Relaxed crystal structures

CsCr5S8 (C2/m), relaxed in PBE:
{"group": "C2/m", "cell": {"a": 18.049, "b": 3.523, "c": 8.801, "beta": 105.82}, "sites": [["Cs", "2a", 0, 0, 0], ["Cr", "2d", 0, 0.5, 0.5], ["Cr", "4i", 0.164, 0, 0.4903], ["Cr", "4i", 0.2057, 0, 0.8302], ["S", "4i", 0.0763, 0, 0.6489], ["S", "4i", 0.2577, 0, 0.3376], ["S", "4i", 0.3265, 0, 0.0199], ["S", "4i", 0.4093, 0, 0.6554]]}

CsCr5Se8 (C2/m), relaxed in PBE:
{"group": "C2/m", "cell": {"a": 19.12, "b": 3.71, "c": 9.162, "beta": 105.53}, "sites": [["Cs", "2a", 0, 0, 0], ["Cr", "2d", 0, 0.5, 0.5], ["Cr", "4i", 0.1624, 0, 0.4927], ["Cr", "4i", 0.2058, 0, 0.8289], ["Se", "4i", 0.0747, 0, 0.6537], ["Se", "4i", 0.2574, 0, 0.3386], ["Se", "4i", 0.3271, 0, 0.017], ["Se", "4i", 0.4099, 0, 0.6588]]}

CsCr5Te8 (C2/m), relaxed in PBE:
{"group": "C2/m", "cell": {"a": 20.881, "b": 4.033, "c": 9.612, "beta": 105.51}, "sites": [["Cs", "2a", 0, 0, 0], ["Cr", "2d", 0, 0.5, 0.5], ["Cr", "4i", 0.1627, 0, 0.5006], ["Cr", "4i", 0.2049, 0, 0.8218], ["Te", "4i", 0.0725, 0, 0.6593], ["Te", "4i", 0.2554, 0, 0.3395], ["Te", "4i", 0.3259, 0, 0.0162], ["Te", "4i", 0.4089, 0, 0.6577]]}

KCr5Te8 (C2/m), relaxed in PBE:
{"group": "C2/m", "cell": {"a": 20.873, "b": 4.026, "c": 9.417, "beta": 105.79}, "sites": [["K", "2a", 0, 0, 0], ["Cr", "2d", 0, 0.5, 0.5], ["Cr", "4i", 0.1608, 0, 0.4949], ["Cr", "4i", 0.2044, 0, 0.8217], ["Te", "4i", 0.0721, 0, 0.6615], ["Te", "4i", 0.2569, 0, 0.3418], ["Te", "4i", 0.3268, 0, 0.0139], ["Te", "4i", 0.4121, 0, 0.6688]]}

BaCr5Se8 (C2/m), relaxed in PBE:
{"group": "C2/m", "cell": {"a": 18.457, "b": 3.766, "c": 8.79, "beta": 104.94}, "sites": [["Ba", "2a", 0, 0, 0], ["Cr", "2d", 0, 0.5, 0.5], ["Cr", "4i", 0.1573, 0, 0.4859], ["Cr", "4i", 0.2046, 0, 0.8374], ["Se", "4i", 0.071, 0, 0.6651], ["Se", "4i", 0.262, 0, 0.3457], ["Se", "4i", 0.336, 0, 0.0103], ["Se", "4i", 0.4143, 0, 0.6822]]}

TlCr5Te8 (C2/m), relaxed in PBE:
{"group": "C2/m", "cell": {"a": 20.823, "b": 4.01, "c": 9.337, "beta": 105.61}, "sites": [["Tl", "2a", 0, 0, 0], ["Cr", "2d", 0, 0.5, 0.5], ["Cr", "4i", 0.1601, 0, 0.4935], ["Cr", "4i", 0.204, 0, 0.8221], ["Te", "4i", 0.0717, 0, 0.6639], ["Te", "4i", 0.2574, 0, 0.3419], ["Te", "4i", 0.3274, 0, 0.0117], ["Te", "4i", 0.413, 0, 0.6721]]}

TlCr5Te6Se2 (C2/m), relaxed in PBE:
{"group": "C2/m", "cell": {"a": 19.728, "b": 3.884, "c": 9.6, "beta": 102.28}, "sites": [["Tl", "2a", 0, 0, 0], ["Cr", "2d", 0, 0.5, 0.5], ["Cr", "4i", 0.1537, 0, 0.4882], ["Cr", "4i", 0.2036, 0, 0.8324], ["Te", "4i", 0.0678, 0, 0.6784], ["Te", "4i", 0.2599, 0, 0.3428], ["Te", "4i", 0.3333, 0, 0.0009], ["Se", "4i", 0.4088, 0, 0.6469]]}

CsCr5Te2Se6 (C2/m), relaxed in PBE:
{"group": "C2/m", "cell": {"a": 19.761, "b": 3.757, "c": 9.264, "beta": 103.37}, "sites": [["Cs", "2a", 0, 0, 0], ["Cr", "2d", 0, 0.5, 0.5], ["Cr", "4i", 0.1657, 0, 0.4951], ["Cr", "4i", 0.21, 0, 0.8336], ["Te", "4i", 0.0737, 0, 0.6723], ["Se", "4i", 0.2579, 0, 0.3395], ["Se", "4i", 0.3241, 0, 0.0144], ["Se", "4i", 0.4052, 0, 0.6467]]}

TlCr5Te2Se6 (C2/m), relaxed in PBE:
{"group": "C2/m", "cell": {"a": 19.651, "b": 3.709, "c": 9.041, "beta": 102.06}, "sites": [["Tl", "2a", 0, 0, 0], ["Cr", "2d", 0, 0.5, 0.5], ["Cr", "4i", 0.1645, 0, 0.4965], ["Cr", "4i", 0.2086, 0, 0.8347], ["Te", "4i", 0.0705, 0, 0.6845], ["Se", "4i", 0.259, 0, 0.3403], ["Se", "4i", 0.3249, 0, 0.0063], ["Se", "4i", 0.4052, 0, 0.6501]]}

InCr5Te8 (C2/m), relaxed in PBE:
{"group": "C2/m", "cell": {"a": 20.826, "b": 4.006, "c": 9.263, "beta": 105.59}, "sites": [["In", "2a", 0, 0, 0], ["Cr", "2d", 0, 0.5, 0.5], ["Cr", "4i", 0.1595, 0, 0.4923], ["Cr", "4i", 0.2038, 0, 0.8222], ["Te", "4i", 0.0714, 0, 0.6654], ["Te", "4i", 0.2579, 0, 0.3422], ["Te", "4i", 0.3277, 0, 0.0103], ["Te", "4i", 0.4137, 0, 0.6754]]}
